Relaxed structures from a DFT study of gaseous GeMe2Br2; name: dibromodimethylgermane

They can include metastable forms and fragments. An ion may have rearranged or come apart. Learned potentials proposed many of the starting structures.

The neutral form of GeMe2Br2 (2 Br, 2 C, 1 Ge and 6 H atoms, singlet), relaxed in ωB97X-D3(BJ):
11
pbc="F F F"
Ge 0.183 -0.323 0.454
C 1.083 -0.387 -1.255
H 0.384 -0.718 -2.024
H 1.462 0.605 -1.507
H 1.915 -1.087 -1.2
C -1.346 0.848 0.605
H -1.039 1.877 0.407
H -1.755 0.782 1.612
H -2.11 0.55 -0.115
Br 1.723 0.308 2.042
Br -0.5 -2.456 0.98

The cation of GeMe2Br2 (2 Br, 2 C, 1 Ge and 6 H atoms, charge +1, doublet), relaxed in ωB97X-D3(BJ):
11
pbc="F F F"
Ge 0.125 -0.231 0.259
C 1.132 -0.146 -1.366
H 0.483 -0.421 -2.2
H 1.485 0.877 -1.509
H 1.979 -0.829 -1.312
C -1.461 0.75 0.69
H -1.239 1.819 0.648
H -1.802 0.479 1.688
H -2.233 0.516 -0.046
Br 1.565 -0.353 2.128
Br -0.033 -2.462 1.021

The anion of GeMe2Br2 (2 Br, 2 C, 1 Ge and 6 H atoms, charge -1, doublet), relaxed in ωB97X-D3(BJ):
11
pbc="F F F"
Ge -0.118 0.327 -0.813
C 1.188 -1.053 -0.275
H 1.777 -1.374 -1.136
H 1.859 -0.634 0.477
H 0.65 -1.913 0.128
C -1.108 0.833 0.819
H -1.858 1.591 0.587
H -0.405 1.239 1.55
H -1.609 -0.051 1.22
Br 1.524 2.322 -0.801
Br -1.899 -1.287 -1.755
